Relaxed structures: Im-3m Na(100) on Fm-3m LuS(100)

4 cells of Na(100) on 5 of LuS(100), with [010] along [01-3]; the film is strained by +0.9% and +0.9% in the plane and −0.6% along its normal. The learned potential PET-MAD placed the film on the substrate, for up to three pairs of terminations. DFT then relaxed up to 6 Å on each side of the interface, with the rest of the substrate held and the rest of the film rigid, and the same atoms of each slab alone.

The interface (Lu25Na24S25), relaxed in r2SCAN+rVV10:
74
Lattice="3.7756 7.5511 0 -7.5511 3.7756 0 0 0 38.4" pbc="T T F"
S -1.885 1.886 7.267
S -5.661 5.662 7.267
S -1.885 5.662 7.267
S 1.89 5.662 7.267
S -1.885 9.438 7.267
Lu -3.773 3.772 7.588
Lu 0.002 3.772 7.588
Lu -3.773 7.548 7.588
Lu 0.002 7.548 7.588
Lu -3.773 11.324 7.588
Lu -1.887 1.887 10.091
Lu -5.663 5.663 10.091
Lu -1.887 5.663 10.091
Lu 1.888 5.663 10.091
Lu -1.887 9.439 10.091
S 0 0.001 10.151
S -3.776 3.776 10.151
S 0 3.776 10.151
S -3.776 7.552 10.151
S 0 7.552 10.151
Lu 0 0 12.787
S -1.888 1.888 12.787
Lu -3.776 3.776 12.787
Lu 0 3.776 12.787
S -5.663 5.663 12.787
S -1.888 5.663 12.787
S 1.888 5.663 12.787
Lu -3.776 7.551 12.787
Lu 0 7.551 12.787
S -1.888 9.439 12.787
S -0.005 0.024 15.425
S -3.781 3.799 15.438
S -0.006 3.798 15.431
S -3.78 7.574 15.429
S -0.007 7.575 15.432
Lu -1.895 1.908 15.518
Lu -5.668 5.689 15.519
Lu -1.891 5.685 15.515
Lu 1.883 5.687 15.517
Lu -1.896 9.465 15.524
Lu -0.031 0.051 18.003
Lu -3.785 3.822 18.026
Lu 0.004 3.81 18.015
Lu -3.771 7.614 18.012
Lu -0.016 7.581 18.019
S -1.906 1.929 18.216
S -5.666 5.71 18.22
S -1.893 5.699 18.212
S 1.878 5.703 18.228
S -1.899 9.495 18.23
Na -2.453 1.668 20.98
Na -1.496 5.304 20.969
Na -5.225 6.284 20.97
Na -2.29 10.221 20.976
Na 1.858 5.923 22.245
Na -1.937 7.797 23.091
Na -0.077 2.261 23.201
Na -3.81 4.085 23.335
Na -0.863 5.115 25.225
Na -4.79 7.096 25.183
Na 0.893 8.692 25.194
Na -3.023 10.675 25.151
Na -0.056 2.24 27.494
Na -3.831 4.128 27.494
Na 1.832 6.016 27.494
Na -1.944 7.904 27.494
Na -0.996 5.075 29.535
Na -4.772 6.963 29.535
Na 0.891 8.851 29.535
Na -2.884 10.739 29.535
Na -0.045 2.245 31.665
Na -3.821 4.133 31.665
Na 1.842 6.021 31.665
Na -1.933 7.908 31.665

The strained slab of Im-3m Na(100) alone (Na24), relaxed in r2SCAN+rVV10:
24
Lattice="3.7756 7.5511 0 -7.5511 3.7756 0 0 0 24" pbc="T T F"
Na -1.016 5.153 6.567
Na -4.793 7.044 6.566
Na 0.873 8.935 6.566
Na -2.902 10.825 6.564
Na -0.074 2.323 8.687
Na -3.851 4.212 8.688
Na 1.814 6.101 8.678
Na -1.963 7.989 8.679
Na -1.02 5.157 10.837
Na -4.796 7.045 10.839
Na 0.866 8.928 10.839
Na -2.91 10.815 10.84
Na -0.08 2.321 13.028
Na -3.855 4.209 13.028
Na 1.808 6.097 13.028
Na -1.967 7.985 13.028
Na -1.02 5.156 15.068
Na -4.796 7.044 15.068
Na 0.868 8.932 15.068
Na -2.908 10.82 15.068
Na -0.069 2.326 17.199
Na -3.845 4.214 17.199
Na 1.819 6.102 17.199
Na -1.957 7.989 17.199
